Relaxed crystal structures

Mo3Ga (Pm-3n), relaxed in PBE:
{"group": "Pm-3n", "cell": {"a": 4.964}, "sites": [["Mo", "6c", 0.25, 0, 0.5], ["Ga", "2a", 0, 0, 0]]}

V3Si (Pm-3n), relaxed in PBE:
{"group": "Pm-3n", "cell": {"a": 4.701}, "sites": [["V", "6c", 0.25, 0, 0.5], ["Si", "2a", 0, 0, 0]]}

Ti3Sb (Pm-3n), relaxed in PBE:
{"group": "Pm-3n", "cell": {"a": 5.219}, "sites": [["Ti", "6c", 0.25, 0, 0.5], ["Sb", "2a", 0, 0, 0]]}

Ti3Si (Pm-3n), relaxed in PBE:
{"group": "Pm-3n", "cell": {"a": 4.999}, "sites": [["Ti", "6c", 0.25, 0, 0.5], ["Si", "2a", 0, 0, 0]]}

Ti3Ge (Pm-3n), relaxed in PBE:
{"group": "Pm-3n", "cell": {"a": 5.052}, "sites": [["Ti", "6c", 0.25, 0, 0.5], ["Ge", "2a", 0, 0, 0]]}

Ti3Ir (Pm-3n), relaxed in PBE:
{"group": "Pm-3n", "cell": {"a": 5.016}, "sites": [["Ti", "6c", 0.25, 0, 0.5], ["Ir", "2a", 0, 0, 0]]}

Ti3Co (Pm-3n), relaxed in PBE:
{"group": "Pm-3n", "cell": {"a": 4.919}, "sites": [["Ti", "6c", 0.25, 0, 0.5], ["Co", "2a", 0, 0, 0]]}

Nb3Al (Pm-3n), relaxed in PBE:
{"group": "Pm-3n", "cell": {"a": 5.196}, "sites": [["Nb", "6c", 0.25, 0, 0.5], ["Al", "2a", 0, 0, 0]]}

Zr3Al (Pm-3n), relaxed in PBE:
{"group": "Pm-3n", "cell": {"a": 5.544}, "sites": [["Zr", "6c", 0.25, 0, 0.5], ["Al", "2a", 0, 0, 0]]}

Ti3As (Pm-3n), relaxed in PBE:
{"group": "Pm-3n", "cell": {"a": 5.023}, "sites": [["Ti", "6c", 0.25, 0, 0.5], ["As", "2a", 0, 0, 0]]}
